Relaxed structures: amorphous SiO2/HfO2 with an oxide layer of 50% Eu and 50% Ga

Each slab has the added oxide between SiO2 below and HfO2 above. Learned potentials melted, quenched and relaxed it. DFT then relaxed only its middle, for up to 12 steps.

A slab (Eu4Ga4Hf24O108Si24), relaxed in r2SCAN:
164
Lattice="10.5 0 0 0 10.5 0 0 0 29" pbc="T T F"
O 1.267 0.123 5.414
O 0.49 7.967 5.519
O 6.557 0.323 5.609
O 2.345 2.781 5.586
O 3.813 0.568 5.726
O 9.202 10.196 5.655
O 9.549 5.747 5.907
Si 2.338 1.19 6.044
O 5.148 8.707 6.015
Si 0.176 9.542 5.986
O 1.743 5.409 6.072
O 7.135 4.186 6.232
O 4.388 4.452 6.299
Si 0.481 6.482 6.305
O 7.004 6.656 6.328
Si 5.132 10.328 6.271
Si 2.765 4.144 6.441
Si 7.849 10.387 6.54
Si 8.097 5.47 6.608
Si 6.256 7.944 6.947
Si 5.749 4.013 7.123
O 7.51 8.94 7.21
O 1.971 1.234 7.627
O 0.181 9.492 7.601
O 5.652 2.505 7.677
O 7.8 0.941 7.801
O 5.297 0.058 7.897
O 0.517 6.892 7.879
O 2.685 3.723 8.012
O 8.501 5.274 8.183
O 5.387 7.601 8.277
Si 6.307 1.23 8.448
O 5.978 4.854 8.513
Si 0.326 8.301 8.669
Si 2.272 2.344 8.757
Si 7.325 5.247 9.322
O 0.891 2.642 9.567
O 1.687 8.341 9.573
Si 6.177 7.979 9.663
O 9.647 8.232 9.833
O 6.936 9.367 9.848
O 3.326 1.804 9.909
O 6.364 1.693 10.013
O 7.163 6.701 10.004
O 7.539 4.069 10.424
O 4.901 7.952 10.596
O 9.735 1.187 11.044
Si 0.315 2.372 11.077
Si 6.513 2.995 11.085
Si 2.001 8.608 11.142
O 2.533 10.11 11.145
Eu 7.879 0.165 11.279
Si 2.93 1.149 11.371
Si 9.704 7.848 11.438
O 5.194 3.809 11.581
O 10.224 3.756 11.691
O 9.546 6.28 11.744
O 1.657 1.96 11.952
O 2.954 7.606 11.995
O 0.623 8.42 11.989
Si 4.568 7.712 12.115
O 7.18 2.139 12.275
O 8.666 8.766 12.342
O 4.137 1.04 12.478
O 5.282 6.366 12.629
Si 9.908 4.985 12.684
Si 4.941 4.786 12.885
O 5.148 9.031 12.891
O 3.371 4.82 13.294
O 0.736 5.366 13.57
Si 4.332 10.305 13.558
O 8.769 4.668 13.796
O 6.011 4.297 14.008
O 2.931 9.636 13.987
Ga 9.153 9.252 14.126
Si 2.216 5.446 14.263
Eu 7.728 2.498 14.426
O 0.096 10.368 14.457
O 10.013 2.595 14.586
O 5.224 0.27 14.813
O 2.458 6.994 14.794
O 7.764 10.206 14.758
O 10.111 7.911 14.988
Hf 1.481 9.043 15.126
O 2.034 4.382 15.494
O 5.926 7.457 15.489
Ga 0.418 1.413 15.578
Ga 6.256 9.342 15.59
Hf 6.44 5.416 15.729
Eu 10.007 4.448 15.843
O 1.963 0.517 15.991
O 4.513 4.978 16.072
O 7.534 3.777 16.201
O 8.365 6.155 16.624
Eu 3.82 7.255 16.612
Ga 9.74 7.411 16.794
O 0.653 6.178 16.862
O 9.518 1.718 17.024
O 4.702 9.374 17.007
Hf 3.21 3.826 17.082
O 2.096 8.832 17.095
O 4.373 2.112 17.162
O 1.419 2.679 17.211
O 7.179 9.403 17.302
Hf 3.401 0.326 17.428
O 9.957 9.187 17.388
O 6.131 5.732 17.807
Hf 8.678 0.172 17.879
O 3.02 5.638 18.093
O 9.782 4.263 18.445
Hf 8.069 5.688 18.632
Hf 0.269 2.493 18.8
Hf 0.935 5.768 18.798
O 9.691 6.92 18.813
Hf 5.838 9.129 18.833
Hf 0.9 9.261 18.837
Hf 5.708 2.265 18.918
O 4.485 7.674 18.944
O 4.792 0.446 19.043
O 2.139 0.304 19.082
O 4.394 3.745 19.065
O 10.093 0.475 19.233
Hf 4.791 5.729 19.23
O 7.28 0.673 19.275
O 1.67 3.906 19.415
O 7.161 3.883 19.381
O 1.751 7.525 19.437
O 7.157 7.458 19.416
O 0.681 2.223 20.974
O 5.927 2.229 20.98
O 0.672 5.727 20.978
O 5.924 5.723 20.965
O 0.674 9.217 20.98
O 5.927 9.218 20.973
O 3.205 2.221 21.173
O 8.453 2.225 21.168
O 3.198 5.722 21.166
O 8.451 5.725 21.177
O 3.202 9.221 21.168
O 8.453 9.226 21.181
Hf 2.09 0.471 21.459
Hf 7.34 0.475 21.463
Hf 2.088 3.972 21.457
Hf 7.337 3.975 21.458
Hf 2.084 7.472 21.462
Hf 7.339 7.474 21.458
Hf 4.675 5.722 22.55
Hf 4.673 2.222 22.562
Hf 9.924 2.225 22.557
Hf 9.922 5.724 22.565
Hf 4.673 9.219 22.555
Hf 9.925 9.223 22.567
O 0.718 0.474 22.93
O 5.966 0.471 22.931
O 0.717 3.975 22.93
O 5.967 3.979 22.93
O 0.716 7.474 22.94
O 5.966 7.469 22.926
O 3.527 0.47 22.986
O 8.778 0.481 22.991
O 3.526 3.973 22.983
O 8.775 3.972 22.987
O 3.526 7.472 22.982
O 8.775 7.475 22.992

A slab (Eu4Ga4Hf24O108Si24), relaxed in r2SCAN:
164
Lattice="10.5 0 0 0 10.5 0 0 0 29" pbc="T T F"
O 7.506 3.908 5.153
O 5.923 6.235 5.343
O 10.264 2.8 5.431
Si 8.931 3.667 5.94
Si 6.281 4.722 5.915
O 4.933 3.802 5.987
O 3.517 6.931 5.972
O 5.306 8.948 5.985
O 1.143 0.468 6.061
O 2.437 2.69 6.067
O 9.44 5.187 6.25
Si 5.055 7.336 6.209
O 4.754 1.205 6.279
Si 0.943 2.064 6.346
O 1.452 8.335 6.467
Si 3.985 2.627 6.616
O 1.377 5.684 6.792
Si 4.836 10.209 6.944
Si 2.263 7.018 6.975
Si 1.723 9.815 7.046
O 8.547 2.899 7.322
O 6.855 5.044 7.404
O 3.308 9.922 7.371
Si 10.419 5.594 7.471
O 5.298 7.05 7.796
O 0.447 2.175 7.916
O 3.798 2.827 8.22
O 10.167 6.987 8.247
O 5.816 10.239 8.249
Si 6.586 6.3 8.388
Si 9.658 3 8.501
O 7.691 7.498 8.453
O 1.031 9.946 8.468
O 2.628 7.058 8.556
O 10.247 4.505 8.653
Si 9.055 7.527 9.374
O 2.326 4.384 9.459
Si 2.958 2.905 9.578
O 2.165 1.515 9.735
Si 5.811 0.143 9.827
O 6.548 5.644 9.808
Si 2.664 5.956 9.824
Si 1.443 0.062 9.88
O 9.199 2.439 9.913
O 9.251 9.07 9.925
O 6.078 1.737 10.14
O 4.125 5.842 10.565
O 2.192 9.356 10.613
O 6.894 9.734 10.586
O 4.438 10.372 10.584
O 8.902 6.647 10.736
O 0.248 0.465 10.879
O 1.503 6.345 10.855
O 3.795 2.841 10.993
Si 5.622 5.536 11.079
Si 8.402 9.773 11.149
Si 9.784 1.702 11.225
Si 5.377 2.572 11.349
O 5.965 4.047 11.596
Si 3.487 9.486 11.565
O 8.532 0.818 11.786
O 4.145 8.1 11.933
O 0.1 2.709 12.185
O 6.242 6.499 12.267
Ga 8.285 6.895 12.434
Si 1.254 6.125 12.464
O 8.572 8.869 12.483
O 10.297 5.303 12.748
O 5.361 1.918 12.817
O 3.068 10.32 12.879
O 2.406 5.104 13.076
O 1.236 7.598 13.115
Ga 4.925 7.322 13.346
Eu 2.99 1.997 13.425
Si 10.181 3.787 13.405
O 8.691 3.396 13.819
O 8.065 7.117 14.24
Eu 7.013 2.111 14.4
Ga 8.46 8.891 14.422
O 0.822 3.506 14.535
Eu 1.654 9.182 14.493
O 4.201 6.286 14.691
O 5.149 8.64 14.666
O 1.604 0.922 14.755
O 7.225 10.248 14.921
Hf 2.502 5.09 15.147
O 4.919 0.87 15.305
O 9.946 9.485 15.306
O 3.293 3.183 15.374
O 0.812 6.028 15.438
Si 5.696 9.963 15.49
O 6.344 3.174 16.14
Hf 1.212 2.199 16.216
O 2.716 8.385 16.282
Hf 4.552 7.375 16.453
Ga 4.513 2.248 16.739
O 3.174 5.917 16.983
O 5.563 9.255 16.954
O 10.304 1.297 17.192
O 1.207 4.035 17.187
O 8.65 5.044 17.2
Hf 10.467 5.747 17.151
Hf 10.043 9.795 17.341
O 0 7.783 17.402
O 2.619 1.556 17.46
O 5.891 6.263 17.489
Hf 6.885 4.412 17.665
O 4.623 3.802 17.95
O 5.242 1.162 18.092
Hf 1.994 7.86 18.11
O 8.38 10.148 18.195
O 1.354 9.713 18.401
Hf 2.773 4.513 18.573
O 3.992 7.998 18.581
O 7.571 2.788 18.797
O 1.26 6.053 18.763
Hf 5.304 9.839 18.988
Hf 1.931 1.054 19.415
Hf 8.502 1.181 19.46
Hf 5.395 6.657 19.545
O 6.367 8.315 19.63
O 2.829 2.839 19.692
Eu 5.361 2.669 19.818
O 6.563 5.022 19.777
O 3.549 0.02 20.003
O 10.44 0.728 19.966
O 3.682 5.516 20.01
O 6.744 0.463 20.103
O 1.681 1.456 21.69
O 5.181 1.459 21.69
O 8.682 1.454 21.692
O 1.68 6.703 21.674
O 5.177 6.707 21.674
O 8.683 6.703 21.678
O 1.681 4.173 21.875
O 5.182 4.178 21.877
O 8.685 4.174 21.873
O 1.68 9.428 21.882
O 5.182 9.432 21.885
O 8.68 9.428 21.881
Hf 3.431 0.042 22.172
Hf 6.932 0.044 22.175
Hf 10.431 0.042 22.173
Hf 3.431 5.289 22.156
Hf 6.934 5.29 22.154
Hf 10.433 5.29 22.156
Hf 1.681 2.705 23.273
Hf 5.183 2.708 23.272
Hf 8.683 2.708 23.272
Hf 1.68 7.949 23.264
Hf 5.18 7.95 23.264
Hf 8.681 7.951 23.265
O 3.432 1.408 23.648
O 6.932 1.41 23.649
O 10.434 1.409 23.649
O 3.429 6.653 23.631
O 6.929 6.655 23.627
O 10.434 6.654 23.633
O 3.43 3.851 23.689
O 6.934 3.853 23.687
O 10.431 3.852 23.691
O 3.429 9.094 23.693
O 6.931 9.096 23.697
O 10.429 9.096 23.695

A slab (Eu4Ga4Hf24O108Si24), relaxed in r2SCAN:
164
Lattice="10.5 0 0 0 10.5 0 0 0 29" pbc="T T F"
O 0.204 5.249 5.253
O 2.096 7.242 5.386
O 9.776 2.42 5.508
O 10 7.893 5.608
O 7.37 8.236 5.591
O 7.091 1.838 5.653
O 4.869 7.239 5.722
O 8.949 10.359 5.717
Si 0.604 6.722 5.873
Si 8.625 1.405 6.139
Si 10.411 3.842 6.09
Si 3.409 7.758 6.231
Si 8.78 8.806 6.19
O 4.255 3.054 6.258
O 3.461 9.398 6.255
Si 6.324 7.329 6.444
Si 5.748 2.313 6.541
O 7.015 5.874 6.633
O 1.421 3.504 6.673
O 9.135 4.276 7.002
O 5.224 0.851 7.062
O 2.651 1.291 7.249
Si 2.862 2.906 7.179
Si 3.783 0.12 7.286
O 6.499 3.457 7.413
Si 7.624 4.631 7.457
O 0.657 6.54 7.491
O 3.221 7.095 7.709
O 8.755 1.414 7.783
O 8.639 8.682 7.838
O 6.136 8.044 7.907
Si 1.826 6.92 8.532
O 3.176 3.6 8.638
O 3.758 9.966 8.747
Si 7.291 8.768 8.797
O 7.843 4.937 9.02
O 7.026 10.352 9.045
Si 8.095 1.116 9.223
O 1.592 8.381 9.173
O 1.375 0.314 9.534
Si 2.459 9.647 9.661
O 7.291 2.397 9.811
O 1.784 5.907 9.763
O 9.417 0.996 10.181
O 1.179 2.748 10.201
Si 2.788 3.138 10.153
O 7.484 8.019 10.207
Si 7.641 3.913 10.316
Si 0.492 1.285 10.435
O 3.823 2.016 10.698
O 8.924 4.093 11.225
O 3.043 4.327 11.243
O 3.007 9.445 11.154
Si 2.3 5.785 11.306
O 6.26 4.145 11.373
O 3.502 6.851 11.592
Si 6.962 7.989 11.736
O 5.447 8.528 11.812
O 0.767 0.909 11.992
Si 3.828 8.4 12.045
Ga 4.808 2.502 12.098
O 7.089 6.469 12.305
O 1.156 5.796 12.411
O 7.939 8.932 12.616
O 6.109 1.323 12.693
Si 6.495 5.034 12.791
Eu 9.905 4.662 13.076
Si 0.296 1.065 13.486
O 7.657 4.263 13.592
O 3.492 8.591 13.589
O 5.173 5.15 13.689
O 9.582 0.073 13.846
O 3.937 2.648 13.757
O 10.419 2.6 13.925
Si 8.426 9.47 14.052
Si 6.197 1.104 14.271
O 1.491 0.706 14.552
Ga 3.227 1.247 14.711
Eu 4.177 6.901 14.738
O 7.191 10.349 14.757
O 4.85 0.358 14.975
O 8.831 8.296 15.05
O 6.547 2.413 15.133
O 6.224 7.78 15.139
O 9.175 5.341 15.338
Ga 7.829 3.901 15.465
Eu 4.792 3.753 15.866
O 3.174 5.389 16.07
Hf 7.982 6.792 16.099
Eu 0.469 2.243 16.186
O 6.637 5.207 16.16
Hf 5.67 9.319 16.229
O 2.98 2.225 16.31
O 3.91 8.531 16.515
O 8.813 2.71 16.575
O 6.587 7.954 17.648
O 6.317 0.186 17.715
O 1.067 0.735 17.742
O 6.297 3.054 17.714
O 1.175 3.691 17.808
O 9.042 7.31 17.776
Hf 2.496 5.395 17.917
O 1.423 7.175 17.902
Hf 7.801 1.696 18.033
O 8.917 10.466 17.986
O 3.616 0.087 18.181
O 3.816 3.882 18.338
Hf 2.93 8.612 18.341
Hf 2.77 1.905 18.362
Ga 8.171 8.847 18.532
O 3.926 6.69 18.58
O 9.424 2.088 19.279
Hf 0.042 0.188 19.384
Hf 5.495 3.528 19.428
Hf 10.467 7.05 19.351
Hf 5.663 7.24 19.408
Hf 5.259 0.147 19.483
Hf 0.056 3.748 19.537
O 9.454 5.33 19.473
O 4.374 8.823 19.723
O 4.255 1.892 19.768
O 6.346 5.389 19.815
O 9.603 8.849 19.785
O 1.576 9.141 19.779
O 6.789 1.833 19.884
O 1.461 1.951 19.943
O 1.518 5.381 19.867
O 6.849 8.974 19.927
O 0.348 0.175 21.541
O 5.597 0.174 21.542
O 0.348 3.673 21.538
O 5.597 3.674 21.544
O 0.346 7.18 21.54
O 5.597 7.173 21.54
O 2.876 0.178 21.735
O 8.126 0.172 21.741
O 2.876 3.677 21.737
O 8.124 3.671 21.737
O 2.875 7.179 21.732
O 8.125 7.175 21.739
Hf 1.762 1.927 22.023
Hf 7.01 1.921 22.027
Hf 1.761 5.429 22.021
Hf 7.011 5.423 22.026
Hf 1.758 8.928 22.021
Hf 7.011 8.924 22.026
Hf 4.345 0.175 23.127
Hf 9.598 0.173 23.129
Hf 4.347 3.676 23.128
Hf 9.598 3.672 23.124
Hf 4.345 7.177 23.124
Hf 9.598 7.176 23.127
O 0.393 1.927 23.497
O 5.642 1.924 23.5
O 0.394 5.428 23.494
O 3.201 5.429 23.547
O 5.643 5.428 23.5
O 8.453 5.423 23.549
O 0.389 8.928 23.496
O 5.636 8.924 23.494
O 3.2 1.928 23.552
O 8.451 1.924 23.554
O 3.194 8.928 23.551
O 8.446 8.924 23.559

A slab (Eu4Ga4Hf24O108Si24), relaxed in r2SCAN:
164
Lattice="10.5 0 0 0 10.5 0 0 0 29" pbc="T T F"
O 7.592 0.254 5.302
O 5.003 0.852 5.292
O 8.409 8.034 5.307
O 10.147 10.115 5.528
O 2.281 0.068 5.578
O 4.732 4.597 5.742
O 7.334 5.437 5.679
O 6.743 2.852 5.847
Si 8.635 9.6 5.829
Si 6.46 1.243 5.962
O 3.147 2.494 6.045
O 2.041 4.934 6.015
Si 3.574 0.929 6.09
O 9.927 5.965 6.112
Si 8.407 6.592 6.138
Si 6.264 4.363 6.297
Si 3.355 4.049 6.43
Si 0.918 10.482 6.476
Si 0.693 5.272 6.883
O 0.814 1.424 7.199
O 8.428 9.501 7.439
O 0.218 3.897 7.548
O 3.861 0.274 7.566
O 6.341 0.931 7.555
O 7.872 6.981 7.63
O 5.873 8.886 7.745
O 0.94 9.397 7.68
O 6.105 4.55 7.929
O 3.555 4.084 8.056
O 1.153 6.205 8.111
Si 7.405 8.448 8.134
Si 5.293 10.36 8.207
Si 0.314 2.493 8.289
O 9.287 2.164 8.682
Si 4.897 4.13 8.969
Si 0.657 9.482 9.295
O 5.241 2.636 9.538
O 1.161 2.587 9.683
Si 1.067 6.595 9.652
O 0.264 7.989 9.733
O 7.399 8.594 9.749
O 9.894 10.423 9.718
O 5.308 10.352 9.852
O 7.347 1.114 10.046
Si 8.969 1.223 10.014
O 4.88 7.82 10.104
O 2.028 9.944 10.052
O 4.815 5.216 10.163
O 2.572 6.699 10.21
Si 5.843 1.48 10.487
O 0.236 5.519 10.47
Si 5.997 8.858 10.503
Si 4.067 6.546 10.741
Si 1.653 2.77 11.274
O 3.099 3.434 11.437
O 9.151 1.565 11.615
Si 1.999 10.193 11.691
O 1.639 1.255 11.881
O 5.27 1.395 11.919
Si 10.463 5.188 12.039
O 6.263 8.98 12.05
O 0.615 3.692 12.179
O 8.858 5.192 12.175
O 0.798 9.233 12.195
O 4.178 6.703 12.335
O 3.383 9.807 12.487
O 7.118 2.904 12.797
Si 8.205 1.693 12.959
O 0.566 6.378 13.007
Eu 4.553 3.177 13.062
Ga 4.09 8.248 13.281
Ga 7.712 4.581 13.39
O 7.526 0.262 13.453
Si 7.016 9.213 13.495
Hf 10.372 8.251 13.6
O 8.338 8.265 13.698
O 6.036 5.214 13.774
O 9.076 2.211 14.206
O 3.076 1.928 14.251
O 2.756 8.23 14.54
O 5.75 8.711 14.456
O 3.454 4.59 14.733
O 0.293 9.942 14.663
O 8.627 4.896 15.036
Eu 2.944 10.435 15.143
Ga 2.277 3.166 15.323
O 0.788 4.296 15.396
Eu 2.006 6.278 15.392
O 10.391 7.347 15.431
Hf 5.311 5.079 15.58
O 5.599 3.127 15.671
Hf 9.637 3.243 15.735
O 0.543 1.805 15.813
O 5.019 0.251 15.93
Si 0.129 0.254 16.028
Hf 8.659 6.682 16.102
O 4.173 6.559 16.374
O 6.845 5.775 16.794
O 7.667 8.284 16.81
O 9.285 0.101 16.867
Hf 6.055 1.651 16.879
Hf 5.533 8.892 16.855
O 1.444 10.333 16.91
O 8.013 2.628 17.075
O 2.819 2.93 17.075
O 3.625 9.18 17.539
O 1.514 6.314 17.694
O 6.609 10.309 17.799
O 9.246 6.241 17.936
O 0.008 3.189 18.191
Hf 8.416 9.631 18.374
Eu 3.7 6.46 18.547
O 5.609 7.66 18.497
O 5.239 2.09 18.554
O 0.061 8.864 18.649
Hf 1.914 2.883 18.714
Hf 2.071 9.722 18.677
Hf 7.06 6.319 18.761
Hf 8.746 2.812 18.892
O 5.423 5.031 19.035
Hf 0.336 6.961 19.038
O 2.447 1.071 19.424
O 8.376 0.967 19.476
O 2.83 4.428 19.521
O 7.962 4.503 19.54
O 8.102 7.975 19.529
O 2.333 7.945 19.573
Ga 5.205 3.399 19.712
O 1.283 2.827 21.103
O 6.532 2.831 21.114
O 1.28 6.331 21.107
O 6.527 6.333 21.12
O 1.279 9.822 21.103
O 6.526 9.826 21.116
O 3.812 2.827 21.304
O 9.059 2.829 21.308
O 3.81 6.327 21.301
O 9.056 6.328 21.308
O 3.808 9.824 21.309
O 9.055 9.824 21.312
Hf 2.698 1.075 21.586
Hf 7.947 1.076 21.598
Hf 2.696 4.576 21.586
Hf 7.944 4.577 21.601
Hf 2.693 8.075 21.589
Hf 7.94 8.076 21.602
Hf 0.036 2.825 22.691
Hf 5.281 2.825 22.698
Hf 0.031 6.325 22.694
Hf 5.276 6.326 22.701
Hf 0.035 9.822 22.693
Hf 5.28 9.824 22.701
O 1.329 1.073 23.057
O 4.134 1.077 23.12
O 6.576 1.078 23.069
O 9.389 1.076 23.12
O 1.33 4.572 23.06
O 4.133 4.579 23.117
O 6.576 4.573 23.075
O 9.389 4.579 23.122
O 1.33 8.078 23.067
O 4.133 8.072 23.12
O 6.576 8.08 23.081
O 9.387 8.073 23.125

A slab (Eu4Ga4Hf24O108Si24), relaxed in r2SCAN:
164
Lattice="10.5 0 0 0 10.5 0 0 0 29" pbc="T T F"
O 1.678 7.81 5.15
O 2.26 10.498 5.383
O 1.025 2.388 5.593
O 1.518 5.007 5.648
O 9.948 6.637 5.615
O 4.038 8.484 5.802
O 7.526 5.428 5.921
Si 1.042 6.544 5.932
Si 2.509 8.99 5.908
O 3.497 2.172 6.248
Si 2.102 1.363 6.258
O 5.747 3.474 6.323
O 9.637 4.157 6.341
O 5.216 6.1 6.283
O 5.687 0.768 6.408
Si 0.705 3.779 6.368
Si 9.001 5.64 6.47
Si 6.244 4.941 6.769
Si 4.938 7.596 6.811
Si 4.978 2.168 6.863
O 6.199 8.6 7.083
O 1.365 6.654 7.531
O 2.074 9.091 7.461
Si 6.011 10.142 7.549
O 1.629 1.094 7.807
O 0.963 3.523 7.97
O 8.922 6.267 7.962
O 7.383 0.137 8.217
O 4.189 7.248 8.179
O 9.574 1.588 8.266
O 6.573 4.87 8.376
O 4.911 2.234 8.506
Si 1.471 7.997 8.456
Si 0.591 2.062 8.61
O 4.709 10.22 8.575
O 10.448 8.305 8.883
Si 8.236 1.189 9.085
O 7.354 2.52 9.179
Si 9.696 6.898 9.223
Si 4.689 1.002 9.629
Si 7.035 4.002 9.681
O 0.168 5.673 9.783
Si 3.917 7.398 9.758
O 2.306 7.838 9.836
O 0.828 2.008 10.176
O 8.401 4.387 10.445
O 4.051 5.93 10.418
O 8.486 0.54 10.536
O 3.309 1.016 10.542
O 8.881 6.927 10.655
O 4.55 8.521 10.684
O 5.865 0.852 10.795
O 5.847 4.072 10.797
Si 9.543 5.397 10.966
Si 1.879 1.514 11.302
Si 7.227 0.28 11.533
Si 5.181 5.399 11.456
O 6.336 6.535 11.57
O 7.088 9.215 11.826
O 1.3 0.2 12.053
Eu 3.012 9.179 12.089
O 2.104 2.797 12.25
O 10.195 4.956 12.33
Si 6.644 7.817 12.512
O 7.812 1.035 12.903
O 4.508 5.213 12.909
Ga 0.781 3.718 13.125
O 5.269 8.152 13.349
O 7.858 7.355 13.472
O 3.286 0.024 13.832
O 2.503 7.682 13.867
O 5.642 1.157 14.02
Si 7.104 1.795 14.227
O 10.231 2.712 14.226
Ga 3.646 4.315 14.233
O 1.848 4.838 14.216
Eu 9.948 0.491 14.316
O 7.186 3.379 14.287
Ga 4.326 7.131 14.483
Si 4.15 1.161 14.588
O 3.575 2.631 14.744
Ga 1.24 6.509 14.695
O 9.931 6.153 14.78
Si 8.836 7.409 14.762
O 9.694 8.78 14.754
O 7.981 1.256 15.537
O 4.264 5.555 15.503
Eu 8.887 3.875 15.598
Eu 2.446 9.393 15.694
O 0.89 0.562 16.001
O 7.852 6.939 15.994
O 4.156 0.512 16.077
O 4.287 8.032 16.161
O 1.619 7.237 16.409
Hf 4.196 6.445 17.371
O 9.553 2.354 17.516
O 7.558 4.215 17.481
O 9.844 5.07 17.6
Hf 7.976 6.274 17.839
O 2.498 10.168 17.839
O 6.191 10.265 17.819
O 2.59 5.311 17.914
O 9.63 7.558 17.92
O 9.487 10.401 17.93
Hf 4.366 0.954 17.958
Hf 0.734 1.07 17.962
Hf 7.802 1.175 18.033
Hf 0.779 6.391 18.045
O 5.922 5.922 18.097
O 2.897 2.271 18.195
O 5.805 2.301 18.152
O 4.223 7.926 18.918
Hf 6.304 4.011 19.134
Hf 9.528 3.706 19.178
O 7.608 7.851 19.195
Hf 2.479 3.859 19.334
Hf 6.054 9.023 19.335
Hf 9.503 8.983 19.303
O 0.74 2.624 19.356
O 1.063 7.822 19.417
Hf 2.589 9.043 19.431
O 7.906 2.52 19.529
O 4.369 4.559 19.754
O 0.803 5.111 19.779
O 7.977 5.158 19.795
O 7.798 10.325 19.786
O 0.81 10.351 19.758
O 4.336 10.402 19.786
O 2.597 3.913 21.432
O 6.099 3.913 21.434
O 9.6 3.915 21.436
O 2.599 9.163 21.421
O 6.096 9.166 21.422
O 9.599 9.168 21.42
O 2.598 1.189 21.616
O 6.098 1.19 21.619
O 9.598 1.194 21.617
O 2.599 6.437 21.627
O 6.1 6.438 21.625
O 9.599 6.44 21.616
Hf 0.848 0.075 21.903
Hf 4.347 0.073 21.902
Hf 7.848 0.076 21.902
Hf 0.848 5.323 21.916
Hf 4.349 5.323 21.917
Hf 7.849 5.322 21.918
Hf 2.599 2.655 23.012
Hf 6.098 2.655 23.014
Hf 9.599 2.656 23.015
Hf 2.599 7.912 23.008
Hf 6.1 7.912 23.008
Hf 9.599 7.91 23.003
O 0.848 1.506 23.434
O 4.347 1.507 23.432
O 7.848 1.506 23.436
O 0.85 3.949 23.388
O 4.347 3.949 23.387
O 7.847 3.948 23.39
O 0.844 6.761 23.438
O 4.349 6.762 23.441
O 7.852 6.763 23.438
O 0.847 9.201 23.374
O 4.346 9.202 23.375
O 7.845 9.201 23.371

A slab (Eu4Ga4Hf24O108Si24), relaxed in r2SCAN:
164
Lattice="10.5 0 0 0 10.5 0 0 0 29" pbc="T T F"
O 0.426 2.668 5.146
O 5.72 2.302 5.211
O 3.056 2.138 5.268
O 8.345 2.953 5.298
O 6.562 4.777 5.776
Si 6.883 3.196 5.906
Si 9.728 3.36 6.006
Si 4.426 1.811 6.059
Si 1.737 2.535 6.101
O 10.031 4.957 6.131
O 4.343 6.039 6.101
O 3.531 8.483 6.179
O 1.696 6.511 6.279
O 4.562 0.267 6.435
Si 3.181 6.99 6.681
Si 5.746 5.693 6.825
O 1.871 3.975 6.87
Si 0.891 5.282 6.971
O 1.403 1.349 7.178
O 6.633 6.939 7.313
Si 4.098 9.515 7.302
O 4.299 2.592 7.482
O 6.863 2.815 7.501
O 9.836 2.84 7.561
O 9.449 0.381 8.035
Si 0.095 1.511 8.133
O 5.412 4.876 8.186
O 5.341 8.984 8.191
Si 5.512 3.273 8.301
O 3.284 7.019 8.315
O 7.892 8.933 8.363
O 0.522 5.616 8.51
Si 6.588 8.017 8.517
O 2.936 9.624 8.453
Si 8.597 10.137 9.197
Si 2.822 8.256 9.34
O 5.499 2.428 9.638
O 1.268 7.937 9.578
O 0.623 1.508 9.667
O 7.563 0.68 9.948
Si 0.828 6.405 9.886
O 6.247 7.256 9.87
O 2.48 3.207 10.315
O 9.502 9.396 10.324
Si 6.409 1.575 10.658
O 2.043 5.715 10.737
O 9.965 6.686 10.735
O 3.499 8.312 10.821
Si 1.562 1.984 10.895
O 4.596 4.593 11.121
Si 2.961 4.447 11.222
Si 9.399 8.11 11.303
Si 6.588 7.024 11.416
O 5.384 0.612 11.457
O 2.7 0.944 11.494
O 6.853 2.84 11.599
O 6.962 5.477 11.667
O 7.852 7.937 11.718
Si 6 4.208 11.91
O 0.603 2.449 12.094
Si 4.042 0.718 12.382
O 5.406 7.529 12.38
Si 3.933 8.211 12.387
O 2.679 4.173 12.798
O 10.03 8.444 12.751
O 3.944 9.725 13.072
O 4.29 1.856 13.512
O 5.637 4.109 13.48
O 3.145 7.428 13.562
Ga 1.378 2.934 13.66
O 8.168 10.267 13.705
Si 9.19 9.081 14
Si 5.234 2.847 14.455
Eu 3.225 5.415 14.649
O 1.726 1.495 14.685
O 1.18 4.381 14.85
O 10.478 9.422 14.946
O 6.455 2 15.032
O 8.435 7.921 14.95
Ga 7.258 0.412 15.188
O 9.785 2.349 15.469
O 4.511 3.745 15.602
Eu 3.65 8.693 15.645
O 5.904 9.586 15.685
Hf 0.347 0.718 15.802
O 5.265 6.841 15.921
Ga 10.31 3.948 15.992
O 2.16 6.75 16.142
Eu 0.059 7.399 16.156
Hf 6.879 7.909 16.233
O 9.304 5.442 16.283
O 8.595 0.19 16.447
O 2.095 10.07 16.479
Eu 5.409 5.028 17.571
O 7.38 6.573 17.765
O 0.375 0.993 17.921
O 0.261 3.868 17.924
O 3.389 3.847 18
O 7.401 3.897 18.046
O 10.243 8.873 17.951
O 7.068 9.026 18.033
O 3.968 9.051 18.051
O 3.722 6.343 18.172
O 0.248 6.377 18.201
Hf 8.922 5.253 18.312
Hf 2.026 5.367 18.433
Hf 8.847 10.431 18.383
Hf 2.281 0.01 18.46
Ga 5.498 10.232 18.516
O 4.092 1.033 18.617
O 6.878 0.968 18.714
Hf 0.256 2.575 19.521
Hf 3.607 2.746 19.602
Hf 7.348 2.689 19.613
Hf 3.859 7.691 19.634
Hf 0.151 7.822 19.647
O 9.083 1.496 19.667
Hf 7.188 7.733 19.657
O 1.954 1.534 19.801
O 5.578 6.629 19.834
O 8.907 6.654 19.843
O 1.992 6.756 19.91
O 1.895 9.243 19.948
O 5.471 3.533 19.979
O 9.051 3.974 20.041
O 1.909 4.055 20.072
O 5.491 9.213 20.123
O 8.91 9.212 20.097
O 0.215 2.808 21.732
O 3.717 2.808 21.729
O 7.225 2.805 21.732
O 0.214 8.059 21.721
O 3.716 8.06 21.722
O 7.22 8.055 21.724
O 0.214 0.086 21.916
O 3.719 0.086 21.918
O 7.218 0.083 21.913
O 0.213 5.333 21.924
O 3.714 5.332 21.925
O 7.217 5.332 21.924
Hf 1.962 4.218 22.214
Hf 5.465 4.22 22.216
Hf 8.965 4.215 22.219
Hf 1.964 9.472 22.202
Hf 5.467 9.469 22.205
Hf 8.966 9.465 22.201
Hf 7.218 1.548 23.311
Hf 0.215 1.551 23.311
Hf 3.718 1.554 23.311
Hf 0.213 6.807 23.308
Hf 3.713 6.808 23.308
Hf 7.216 6.805 23.31
O 1.965 0.404 23.73
O 5.47 0.404 23.734
O 8.964 0.399 23.732
O 1.967 2.845 23.686
O 5.465 2.846 23.685
O 8.966 2.842 23.694
O 1.962 5.658 23.738
O 5.465 5.66 23.738
O 8.963 5.656 23.741
O 1.962 8.099 23.674
O 5.462 8.1 23.68
O 8.965 8.098 23.68
